Relaxed structures: Fm-3m NaI(100) on F-43m InSb(110)

3 cells of NaI(100) on 2 of InSb(110), with [011] along [1-10]; the film is strained by +2.3% and −3.5% in the plane and +0.6% along its normal. The learned potential PET-MAD placed the film on the substrate, for up to three pairs of terminations. DFT then relaxed up to 6 Å on each side of the interface, with the rest of the substrate held and the rest of the film rigid, and the same atoms of each slab alone.

The interface (18 I, 20 In, 18 Na and 20 Sb atoms), relaxed in r2SCAN+rVV10:
76
Lattice="4.6157 0 0 0 13.055 0 0 0 53.76" pbc="T T F"
Sb 0 5.098 6.696
Sb 0 11.625 6.696
In 2.305 3.734 7.513
In 2.305 10.262 7.513
In 0.006 6.472 9.197
In 0.006 13 9.197
Sb 2.314 1.583 9.291
Sb 2.314 8.11 9.291
In 2.308 3.264 11.566
Sb 0 4.896 11.566
In 2.308 9.791 11.566
Sb 0 11.423 11.566
In 0 0 13.873
Sb 2.308 1.632 13.873
In 0 6.528 13.873
Sb 2.308 8.159 13.873
In 2.308 3.264 16.181
Sb 0 4.896 16.181
In 2.308 9.791 16.181
Sb 0 11.423 16.181
In 0 0 18.489
Sb 2.308 1.632 18.489
In 0 6.528 18.489
Sb 2.308 8.159 18.489
In 2.308 3.264 20.797
Sb 0 4.896 20.797
In 2.308 9.791 20.797
Sb 0 11.423 20.797
In 0 0 23.105
Sb 2.308 1.632 23.105
In 0 6.528 23.105
Sb 2.308 8.159 23.105
Sb 4.602 4.825 25.383
In 2.295 9.778 25.42
Sb 4.603 11.4 25.394
In 2.294 3.179 25.478
In 4.598 6.968 27.167
In 4.594 0.301 27.407
Sb 2.287 1.816 27.938
Sb 2.291 8.373 27.868
I 4.585 11.765 30.332
Na 2.274 9.517 30.844
Na 2.274 0.905 31.017
I 4.582 7.282 31.109
I 4.582 3.038 31.201
Na 2.274 5.13 31.165
I 2.266 9.579 34.116
I 2.265 0.776 34.21
Na 4.574 7.349 34.216
Na 4.573 11.706 34.218
Na 4.573 3.016 34.263
I 2.265 5.191 34.341
Na 2.264 0.829 37.444
I 4.572 3.005 37.444
Na 2.264 5.18 37.444
I 4.572 7.356 37.444
Na 2.264 9.532 37.444
I 4.572 11.708 37.444
I 2.264 0.829 40.652
Na 4.572 3.005 40.652
I 2.264 5.18 40.652
Na 4.572 7.356 40.652
I 2.264 9.532 40.652
Na 4.572 11.708 40.652
I 4.574 3.005 43.817
I 4.574 7.356 43.817
I 4.574 11.708 43.817
Na 2.275 0.833 43.886
Na 2.275 5.184 43.886
Na 2.275 9.536 43.886
Na 4.579 3.005 46.923
Na 4.579 7.357 46.923
Na 4.579 11.709 46.923
I 2.27 0.828 47.107
I 2.27 5.18 47.107
I 2.27 9.531 47.107

The strained slab of Fm-3m NaI(100) alone (18 I and 18 Na atoms), relaxed in r2SCAN+rVV10:
36
Lattice="4.6157 0 0 0 13.055 0 0 0 30.24" pbc="T T F"
I 4.566 3.001 7.081
I 4.564 7.351 7.073
I 4.564 11.701 7.064
Na 2.257 0.817 7.249
Na 2.257 9.536 7.245
Na 2.256 5.178 7.252
Na 4.565 3 10.277
Na 4.565 7.349 10.271
I 2.256 9.527 10.348
Na 4.561 11.701 10.288
I 2.256 0.822 10.351
I 2.255 5.176 10.357
Na 2.254 0.824 13.513
I 4.562 3 13.513
Na 2.254 5.176 13.513
I 4.562 7.352 13.513
Na 2.254 9.528 13.513
I 4.562 11.704 13.513
I 2.254 0.824 16.722
Na 4.562 3 16.722
I 2.254 5.176 16.722
Na 4.562 7.352 16.722
I 2.254 9.528 16.722
Na 4.562 11.704 16.722
I 4.564 3 19.887
I 4.564 7.352 19.887
I 4.564 11.704 19.887
Na 2.265 0.828 19.956
Na 2.265 5.18 19.956
Na 2.265 9.531 19.956
Na 4.569 3.001 22.992
Na 4.569 7.353 22.992
Na 4.569 11.704 22.992
I 2.26 0.824 23.176
I 2.26 5.175 23.176
I 2.26 9.527 23.176
